Relaxed structures: Pnnm InS(100) on I-42d CuAlS2(101)

3 cells of InS(100) on 4 of CuAlS2(101), with [010] along [010]; the film is strained by −1.4% and −1.4% in the plane and +2.3% along its normal. The learned potential PET-MAD placed the film on the substrate, for up to three pairs of terminations. DFT then relaxed up to 6 Å on each side of the interface, with the rest of the substrate held and the rest of the film rigid, and the same atoms of each slab alone.

The interface (32 Al, 32 Cu, 60 In and 124 S atoms), relaxed in r2SCAN+rVV10:
248
Lattice="-10.5544 0 0 0 -11.7037 0 0 0 60.48" pbc="T T F"
S -6.93 -7.724 7.906
S -1.652 -7.724 7.906
S -9.568 -1.872 7.906
S -4.291 -1.872 7.906
Cu -5.374 -9.02 8.515
Cu -0.097 -9.02 8.515
Cu -8.013 -3.168 8.515
Cu -2.736 -3.168 8.515
Cu -5.603 -6.449 9.144
Cu -0.326 -6.449 9.144
Cu -8.242 -0.597 9.144
Cu -2.965 -0.597 9.144
S -9.125 -10.178 9.445
S -3.848 -10.178 9.445
S -6.486 -4.327 9.445
S -1.209 -4.327 9.445
Al -7.831 -8.316 9.848
Al -2.554 -8.316 9.848
Al -10.469 -2.465 9.848
Al -5.192 -2.465 9.848
S -9.165 -6.591 10.562
S -3.888 -6.591 10.562
S -6.527 -0.739 10.562
S -1.249 -0.739 10.562
Al -5.286 -10.641 11.143
Al -0.009 -10.641 11.143
Al -7.925 -4.789 11.143
Al -2.648 -4.789 11.143
S -6.608 -8.902 11.701
S -1.331 -8.902 11.701
S -9.246 -3.051 11.701
S -3.969 -3.051 11.701
Cu -5.279 -7.133 12.305
Cu -0.001 -7.133 12.305
Cu -7.917 -1.281 12.305
Cu -2.64 -1.281 12.305
S -9.27 -11.23 12.9
S -3.993 -11.23 12.9
S -6.631 -5.378 12.9
S -1.354 -5.378 12.9
Cu -7.916 -9.47 13.489
Cu -2.639 -9.47 13.489
Cu -5.277 -3.618 13.489
Cu 0 -3.618 13.489
S -9.235 -7.693 14.108
S -3.958 -7.693 14.108
S -6.596 -1.842 14.108
S -1.319 -1.842 14.108
Al -7.916 -5.949 14.666
Al -2.639 -5.949 14.666
Al -5.277 -0.097 14.666
Al 0 -0.097 14.666
S -6.562 -10.04 15.255
S -1.284 -10.04 15.255
S -9.2 -4.188 15.255
S -3.923 -4.188 15.255
Al -5.277 -8.28 15.844
Al 0 -8.28 15.844
Al -7.916 -2.428 15.844
Al -2.639 -2.428 15.844
S -6.596 -6.535 16.402
S -1.319 -6.535 16.402
S -9.235 -0.683 16.402
S -3.958 -0.683 16.402
Cu -7.916 -10.611 17.021
Cu -2.639 -10.611 17.021
Cu -5.277 -4.759 17.021
Cu 0 -4.759 17.021
S -9.27 -8.85 17.61
S -3.993 -8.85 17.61
S -6.631 -2.999 17.61
S -1.354 -2.999 17.61
Cu -7.916 -7.09 18.199
Cu -2.639 -7.09 18.199
Cu -5.277 -1.238 18.199
Cu 0 -1.238 18.199
S -6.596 -11.166 18.819
S -1.319 -11.166 18.819
S -9.235 -5.314 18.819
S -3.958 -5.314 18.819
Al -5.277 -9.421 19.377
Al 0 -9.421 19.377
Al -7.916 -3.569 19.377
Al -2.639 -3.569 19.377
S -6.562 -7.661 19.965
S -1.284 -7.661 19.965
S -9.2 -1.809 19.965
S -3.923 -1.809 19.965
Al -10.548 -5.896 20.554
Al -5.255 -5.915 20.582
Al -7.907 -0.062 20.553
Al -2.618 -0.052 20.566
S -9.237 -10.019 21.128
S -3.922 -9.999 21.091
S -6.628 -4.196 21.127
S -1.29 -4.133 21.091
Cu -5.341 -2.396 21.697
Cu -0.022 -2.327 21.739
Cu -7.923 -8.237 21.805
Cu -2.592 -8.242 21.772
S -3.962 -6.492 22.338
S -9.255 -6.433 22.334
S -6.638 -0.615 22.318
S -1.347 -0.553 22.37
Cu -5.163 -10.656 22.887
Cu -2.555 -4.774 22.883
Cu -10.428 -10.506 23.067
Cu -7.846 -4.689 23.066
S -6.428 -8.819 23.413
S -3.896 -2.963 23.355
S -9.251 -2.897 23.515
S -1.276 -8.762 23.578
Al -2.821 -1.06 24.037
Al -0.059 -6.915 24.093
Al -5.134 -7.069 24.215
Al -7.859 -1.205 24.153
Al -8.322 -9.282 24.398
Al -5.639 -3.393 24.639
S -1.32 -5.225 24.734
S -4.01 -11.078 24.79
S -6.523 -5.382 24.818
S -9.193 -11.233 24.874
Al -0.183 -3.352 25.173
Al -2.642 -9.381 25.328
S -9.002 -7.553 25.614
S -1.831 -1.947 25.811
S -6.499 -1.788 25.789
S -3.942 -7.701 25.947
S -1.248 -10.197 27.063
S -9.643 -3.022 27.11
In -10.21 -8.412 27.671
S -1.281 -6.637 27.823
In -0.543 -0.942 27.864
In -0.196 -4.641 28.65
S -8.805 -0.711 29.243
S -8.357 -8.595 29.31
S -8.394 -4.765 29.517
In -2.716 -0.553 29.732
In -2.064 -8.391 30.02
In -2.454 -4.272 30.225
S -4.14 -10.359 30.321
S -4.191 -2.526 30.401
In -8.446 -2.631 30.849
In -8.455 -10.582 30.899
In -8.227 -6.711 31.055
S -3.381 -6.315 31.346
S -0.301 -10.571 31.786
S -0.085 -6.64 31.817
S -0.302 -2.736 31.831
In -5.893 -10.54 32.059
In -5.692 -6.551 32.197
In -5.983 -2.632 32.208
In -0.513 -8.598 33.384
In -0.503 -0.773 33.431
In -0.479 -4.717 33.453
S -5.353 -8.605 33.686
S -5.376 -0.705 33.727
S -5.413 -4.549 33.797
S -8.65 -8.584 34.092
S -8.62 -4.668 34.093
S -8.645 -0.777 34.099
In -3.024 -8.572 34.578
In -3.024 -4.671 34.578
In -3.024 -0.77 34.578
In -8.302 -10.524 35.694
In -8.302 -6.623 35.694
In -8.302 -2.722 35.694
S -3.363 -10.527 36.196
S -3.363 -6.626 36.196
S -3.363 -2.725 36.196
S -0.168 -10.514 36.371
S -0.168 -6.613 36.371
S -0.168 -2.712 36.371
In -5.786 -10.515 36.869
In -5.786 -6.614 36.869
In -5.786 -2.713 36.869
In -0.509 -8.568 37.991
In -0.509 -4.667 37.991
In -0.509 -0.766 37.991
S -5.444 -8.563 38.489
S -5.444 -4.662 38.489
S -5.444 -0.761 38.489
S -8.642 -8.577 38.665
S -8.642 -4.676 38.665
S -8.642 -0.775 38.665
In -3.024 -8.572 39.17
In -3.024 -4.671 39.17
In -3.024 -0.77 39.17
In -8.302 -10.524 40.285
In -8.302 -6.623 40.285
In -8.302 -2.722 40.285
S -3.363 -10.527 40.788
S -3.363 -6.626 40.788
S -3.363 -2.725 40.788
S -0.168 -10.514 40.963
S -0.168 -6.613 40.963
S -0.168 -2.712 40.963
In -5.786 -10.515 41.46
In -5.786 -6.614 41.46
In -5.786 -2.713 41.46
In -0.509 -8.568 42.582
In -0.509 -4.667 42.582
In -0.509 -0.766 42.582
S -5.444 -8.563 43.08
S -5.444 -4.662 43.08
S -5.444 -0.761 43.08
S -8.642 -8.577 43.257
S -8.642 -4.676 43.257
S -8.642 -0.775 43.257
In -3.024 -8.572 43.761
In -3.024 -4.671 43.761
In -3.024 -0.77 43.761
In -8.302 -10.524 44.876
In -8.302 -6.623 44.876
In -8.302 -2.722 44.876
S -3.363 -10.527 45.379
S -3.363 -6.626 45.379
S -3.363 -2.725 45.379
S -0.168 -10.514 45.554
S -0.168 -6.613 45.554
S -0.168 -2.712 45.554
In -5.771 -10.524 46.014
In -5.771 -6.622 46.014
In -5.771 -2.721 46.014
In -0.649 -8.564 47.133
In -0.649 -4.663 47.133
In -0.649 -0.762 47.133
S -5.5 -8.573 47.651
S -5.5 -4.672 47.651
S -5.5 -0.771 47.651
S -8.965 -8.535 48.3
S -8.965 -4.634 48.3
S -8.965 -0.732 48.3
In -3.084 -8.569 48.509
In -3.084 -4.668 48.509
In -3.084 -0.767 48.509
In -7.654 -10.48 49.318
In -7.654 -6.579 49.318
In -7.654 -2.678 49.318
S -3.239 -10.519 50.08
S -3.239 -6.618 50.08
S -3.239 -2.717 50.08
In -5.516 -10.51 51.238
In -5.516 -6.608 51.238
In -5.516 -2.707 51.238
S -5.818 -8.557 52.599
S -5.818 -4.656 52.599
S -5.818 -0.755 52.599

The strained slab of Pnnm InS(100) alone (60 In and 60 S atoms), relaxed in r2SCAN+rVV10:
120
Lattice="-10.5544 0 0 0 -11.7037 0 0 0 40.32" pbc="T T F"
S -0.416 -10.522 7.235
S -0.478 -6.623 7.242
S -0.434 -2.726 7.238
In -0.225 -8.571 8.614
In -0.225 -4.676 8.615
In -0.234 -0.772 8.611
S -8.502 -8.573 9.806
S -8.502 -4.671 9.806
S -8.528 -0.771 9.821
In -2.348 -8.595 10.545
In -2.345 -4.673 10.55
In -2.437 -0.779 10.457
S -3.839 -10.523 11.275
S -3.829 -2.739 11.286
In -8.373 -10.52 11.367
In -8.31 -6.622 11.353
In -8.371 -2.725 11.368
S -3.539 -6.633 11.703
S -0.228 -10.511 12.261
S -0.142 -6.622 12.276
S -0.227 -2.732 12.261
In -5.915 -10.526 12.704
In -5.85 -6.626 12.701
In -5.913 -2.726 12.704
In -0.478 -8.563 13.893
In -0.478 -4.681 13.892
In -0.492 -0.77 13.867
S -5.391 -8.59 14.291
S -5.391 -4.663 14.292
S -5.383 -0.774 14.268
S -8.624 -8.575 14.57
S -8.624 -4.671 14.571
S -8.64 -0.771 14.564
In -3.007 -8.574 15.053
In -3.007 -4.673 15.053
In -3.007 -0.772 15.053
In -8.284 -10.526 16.168
In -8.284 -6.625 16.168
In -8.284 -2.724 16.168
S -3.346 -10.529 16.671
S -3.346 -6.628 16.671
S -3.346 -2.727 16.671
S -0.151 -10.516 16.846
S -0.151 -6.615 16.846
S -0.151 -2.714 16.846
In -5.769 -10.517 17.343
In -5.769 -6.616 17.343
In -5.769 -2.715 17.343
In -0.492 -8.57 18.465
In -0.492 -4.669 18.465
In -0.492 -0.768 18.465
S -5.426 -8.565 18.963
S -5.426 -4.664 18.963
S -5.426 -0.763 18.963
S -8.624 -8.579 19.14
S -8.624 -4.678 19.14
S -8.624 -0.777 19.14
In -3.007 -8.574 19.644
In -3.007 -4.673 19.644
In -3.007 -0.772 19.644
In -8.284 -10.526 20.759
In -8.284 -6.625 20.759
In -8.284 -2.724 20.759
S -3.346 -10.529 21.262
S -3.346 -6.628 21.262
S -3.346 -2.727 21.262
S -0.151 -10.516 21.437
S -0.151 -6.615 21.437
S -0.151 -2.714 21.437
In -5.769 -10.517 21.934
In -5.769 -6.616 21.934
In -5.769 -2.715 21.934
In -0.492 -8.57 23.056
In -0.492 -4.669 23.056
In -0.492 -0.768 23.056
S -5.426 -8.565 23.554
S -5.426 -4.664 23.554
S -5.426 -0.763 23.554
S -8.624 -8.579 23.731
S -8.624 -4.678 23.731
S -8.624 -0.777 23.731
In -3.007 -8.574 24.235
In -3.007 -4.673 24.235
In -3.007 -0.772 24.235
In -8.284 -10.526 25.351
In -8.284 -6.625 25.351
In -8.284 -2.724 25.351
S -3.346 -10.529 25.853
S -3.346 -6.628 25.853
S -3.346 -2.727 25.853
S -0.151 -10.516 26.028
S -0.151 -6.615 26.028
S -0.151 -2.714 26.028
In -5.754 -10.526 26.488
In -5.754 -6.625 26.488
In -5.754 -2.723 26.488
In -0.631 -8.566 27.608
In -0.631 -4.665 27.608
In -0.631 -0.764 27.608
S -5.483 -8.575 28.125
S -5.483 -4.674 28.125
S -5.483 -0.773 28.125
S -8.948 -8.537 28.775
S -8.948 -4.636 28.775
S -8.948 -0.734 28.775
In -3.067 -8.571 28.983
In -3.067 -4.67 28.983
In -3.067 -0.769 28.983
In -7.636 -10.482 29.793
In -7.636 -6.581 29.793
In -7.636 -2.68 29.793
S -3.222 -10.521 30.555
S -3.222 -6.62 30.555
S -3.222 -2.719 30.555
In -5.498 -10.512 31.713
In -5.498 -6.61 31.713
In -5.498 -2.709 31.713
S -5.801 -8.559 33.074
S -5.801 -4.658 33.074
S -5.801 -0.757 33.074

The interface (32 Al, 32 Cu, 60 In and 124 S atoms), relaxed in r2SCAN+rVV10:
248
Lattice="-10.5544 0 0 0 -11.7037 0 0 0 60.48" pbc="T T F"
S -9.227 -10.077 7.687
S -3.95 -10.077 7.687
S -6.588 -4.226 7.687
S -1.311 -4.226 7.687
S -9.247 -6.526 8.619
S -3.97 -6.526 8.619
S -6.609 -0.674 8.619
S -1.332 -0.674 8.619
Al -8.329 -8.5 8.845
Al -3.052 -8.5 8.845
Al -5.691 -2.648 8.845
Al -0.414 -2.648 8.845
Al -10.543 -10.731 9.325
Al -5.266 -10.731 9.325
Al -7.905 -4.879 9.325
Al -2.627 -4.879 9.325
S -6.504 -8.913 10.028
S -1.227 -8.913 10.028
S -9.143 -3.061 10.028
S -3.866 -3.061 10.028
Cu -10.398 -7.129 10.487
Cu -5.121 -7.129 10.487
Cu -7.759 -1.278 10.487
Cu -2.482 -1.278 10.487
S -9.264 -11.287 11.141
S -3.987 -11.287 11.141
S -6.626 -5.435 11.141
S -1.349 -5.435 11.141
Cu -7.958 -9.496 11.691
Cu -2.68 -9.496 11.691
Cu -5.319 -3.644 11.691
Cu -0.042 -3.644 11.691
S -9.222 -7.7 12.368
S -3.945 -7.7 12.368
S -6.584 -1.848 12.368
S -1.307 -1.848 12.368
Al -7.916 -5.949 12.915
Al -2.639 -5.949 12.915
Al -5.277 -0.097 12.915
Al 0 -0.097 12.915
S -6.562 -10.04 13.504
S -1.284 -10.04 13.504
S -9.2 -4.188 13.504
S -3.923 -4.188 13.504
Al -5.277 -8.28 14.093
Al 0 -8.28 14.093
Al -7.916 -2.428 14.093
Al -2.639 -2.428 14.093
S -6.596 -6.535 14.651
S -1.319 -6.535 14.651
S -9.235 -0.683 14.651
S -3.958 -0.683 14.651
Cu -7.916 -10.611 15.271
Cu -2.639 -10.611 15.271
Cu -5.277 -4.759 15.271
Cu 0 -4.759 15.271
S -9.27 -8.85 15.859
S -3.993 -8.85 15.859
S -6.631 -2.999 15.859
S -1.354 -2.999 15.859
Cu -7.916 -7.09 16.448
Cu -2.639 -7.09 16.448
Cu -5.277 -1.238 16.448
Cu 0 -1.238 16.448
S -6.596 -11.166 17.068
S -1.319 -11.166 17.068
S -9.235 -5.314 17.068
S -3.958 -5.314 17.068
Al -5.277 -9.421 17.626
Al 0 -9.421 17.626
Al -7.916 -3.569 17.626
Al -2.639 -3.569 17.626
S -6.562 -7.661 18.215
S -1.284 -7.661 18.215
S -9.2 -1.809 18.215
S -3.923 -1.809 18.215
Al -5.277 -5.9 18.803
Al 0 -5.9 18.803
Al -7.916 -0.048 18.803
Al -2.639 -0.048 18.803
S -9.235 -10.007 19.361
S -3.958 -10.007 19.361
S -6.596 -4.156 19.361
S -1.319 -4.156 19.361
Cu -7.916 -8.231 19.981
Cu -2.639 -8.231 19.981
Cu -5.277 -2.379 19.981
Cu 0 -2.379 19.981
S -9.238 -6.452 20.56
S -3.972 -6.446 20.553
S -6.612 -0.617 20.562
S -1.343 -0.601 20.564
Cu -5.244 -10.571 21.181
Cu -0.002 -10.542 21.175
Cu -7.891 -4.686 21.22
Cu -2.616 -4.697 21.186
S -6.579 -8.794 21.759
S -1.326 -8.771 21.785
S -9.26 -2.931 21.813
S -3.926 -2.908 21.767
Al -10.516 -7.051 22.322
Al -5.276 -7.049 22.287
Al -7.901 -1.211 22.316
Al -2.626 -1.149 22.338
S -9.11 -11.089 22.865
S -1.193 -5.242 22.896
S -3.933 -11.113 22.981
S -6.477 -5.24 22.974
Al -7.776 -9.386 23.599
Al -2.561 -9.39 23.615
Al -5.136 -3.496 23.589
Al -10.486 -3.502 23.673
S -3.928 -7.581 23.999
S -9.081 -7.531 24.03
S -6.506 -1.732 24.051
S -1.217 -1.628 24.056
Cu -0.247 -11.255 24.27
Cu -2.861 -5.642 24.287
Cu -8.193 -5.421 24.385
Cu -5.342 -11.531 24.778
Cu -0.036 -8.689 24.995
Cu -7.965 -2.912 25.073
Cu -5.296 -8.632 25.384
S -3.817 -3.945 25.352
Cu -2.936 -1.858 25.438
S -6.929 -10.052 25.506
S -1.596 -10.006 25.525
S -9.588 -4.163 25.602
S -4.335 -0.627 26.737
S -4.109 -8.372 27.266
S -6.093 -4.611 27.843
In -4.404 -2.849 27.807
In -4.601 -10.464 28.421
In -4.851 -6.577 28.709
S -2.369 -2.666 29.382
S -2.424 -6.446 29.533
S -2.331 -10.453 29.565
In -6.955 -10.721 30.061
In -6.519 -2.781 30.124
In -6.928 -6.786 30.489
S -8.44 -0.89 30.678
S -8.428 -8.733 30.783
In -2.254 -8.442 31.059
In -2.108 -4.52 31.07
In -2.251 -0.738 31.062
S -7.836 -4.693 31.547
S -4.658 -8.453 31.993
S -4.503 -4.532 31.977
S -4.659 -0.632 31.968
In -10.297 -0.699 32.325
In -10.361 -8.529 32.413
In -10.182 -4.59 32.388
In -4.885 -10.406 33.601
In -4.873 -6.467 33.604
In -4.9 -2.597 33.576
S -9.787 -10.477 33.942
S -9.794 -6.59 33.973
S -9.787 -2.607 33.965
S -2.476 -10.409 34.276
S -2.466 -6.51 34.275
S -2.489 -2.604 34.281
In -7.415 -10.414 34.76
In -7.415 -6.513 34.76
In -7.415 -2.612 34.76
In -2.138 -8.465 35.875
In -2.138 -4.564 35.875
In -2.138 -0.662 35.875
S -7.754 -8.468 36.378
S -7.754 -4.566 36.378
S -7.754 -0.665 36.378
S -4.56 -8.455 36.553
S -4.56 -4.554 36.553
S -4.56 -0.652 36.553
In -10.177 -8.456 37.05
In -10.177 -4.555 37.05
In -10.177 -0.654 37.05
In -4.901 -10.41 38.172
In -4.901 -6.509 38.172
In -4.901 -2.608 38.172
S -9.835 -10.405 38.67
S -9.835 -6.503 38.67
S -9.835 -2.602 38.67
S -2.478 -10.419 38.847
S -2.478 -6.518 38.847
S -2.478 -2.616 38.847
In -7.415 -10.414 39.351
In -7.415 -6.513 39.351
In -7.415 -2.612 39.351
In -2.138 -8.465 40.466
In -2.138 -4.564 40.466
In -2.138 -0.662 40.466
S -7.754 -8.468 40.969
S -7.754 -4.566 40.969
S -7.754 -0.665 40.969
S -4.56 -8.455 41.144
S -4.56 -4.554 41.144
S -4.56 -0.652 41.144
In -10.177 -8.456 41.641
In -10.177 -4.555 41.641
In -10.177 -0.654 41.641
In -4.901 -10.41 42.763
In -4.901 -6.509 42.763
In -4.901 -2.608 42.763
S -9.835 -10.405 43.261
S -9.835 -6.503 43.261
S -9.835 -2.602 43.261
S -2.478 -10.419 43.438
S -2.478 -6.518 43.438
S -2.478 -2.616 43.438
In -7.415 -10.414 43.942
In -7.415 -6.513 43.942
In -7.415 -2.612 43.942
In -2.138 -8.465 45.057
In -2.138 -4.564 45.057
In -2.138 -0.662 45.057
S -7.754 -8.468 45.56
S -7.754 -4.566 45.56
S -7.754 -0.665 45.56
S -4.56 -8.455 45.735
S -4.56 -4.554 45.735
S -4.56 -0.652 45.735
In -10.162 -8.464 46.195
In -10.162 -4.563 46.195
In -10.162 -0.662 46.195
In -5.04 -10.406 47.315
In -5.04 -6.505 47.315
In -5.04 -2.603 47.315
S -9.892 -10.415 47.832
S -9.892 -6.514 47.832
S -9.892 -2.612 47.832
S -2.802 -10.377 48.481
S -2.802 -6.475 48.481
S -2.802 -2.574 48.481
In -7.475 -10.411 48.69
In -7.475 -6.51 48.69
In -7.475 -2.609 48.69
In -1.491 -8.421 49.499
In -1.491 -4.519 49.499
In -1.491 -0.618 49.499
S -7.631 -8.46 50.262
S -7.631 -4.559 50.262
S -7.631 -0.657 50.262
In -9.907 -8.45 51.42
In -9.907 -4.549 51.42
In -9.907 -0.648 51.42
S -10.21 -10.399 52.78
S -10.21 -6.498 52.78
S -10.21 -2.597 52.78
